Relaxed surfaces of Ca3BN3 (P4/mmm)

Miller indices refer to the conventional cell with roughly a = 3.5 Å, c = 8.2 Å. A slab's termination, or an adsorbate's site, needn't be the most stable one. Unless it was free, the lattice is the bulk crystal's, which may come from another functional.

A (110) slab (5 B, 15 Ca and 15 N atoms), relaxed in r2SCAN:
35
Lattice="5.0171 0 0 0 8.1077 0 0 0 25.0541" pbc="T T F"
Ca 2.509 2.202 7.497
B 0 4.054 7.507
Ca 2.509 5.906 7.497
Ca 0 0 7.623
N 2.509 0 7.598
N 0 2.701 7.557
N 0 5.406 7.557
N 0 0 10.006
Ca 2.509 0 10.049
Ca 0 2.268 10.009
N 2.509 2.707 10.01
B 2.509 4.054 10.004
N 2.509 5.4 10.01
Ca 0 5.84 10.009
Ca 0 0 12.527
N 2.509 0 12.527
Ca 2.509 2.254 12.527
N 0 2.708 12.527
B 0 4.054 12.527
N 0 5.399 12.527
Ca 2.509 5.853 12.527
N 0 0 15.049
Ca 2.509 0 15.005
Ca 0 2.268 15.045
N 2.509 2.707 15.044
N 2.509 5.4 15.044
Ca 0 5.84 15.045
B 2.509 4.054 15.05
Ca 0 0 17.432
N 2.509 0 17.456
N 0 2.701 17.498
B 0 4.054 17.547
N 0 5.406 17.498
Ca 2.509 2.202 17.557
Ca 2.509 5.906 17.557
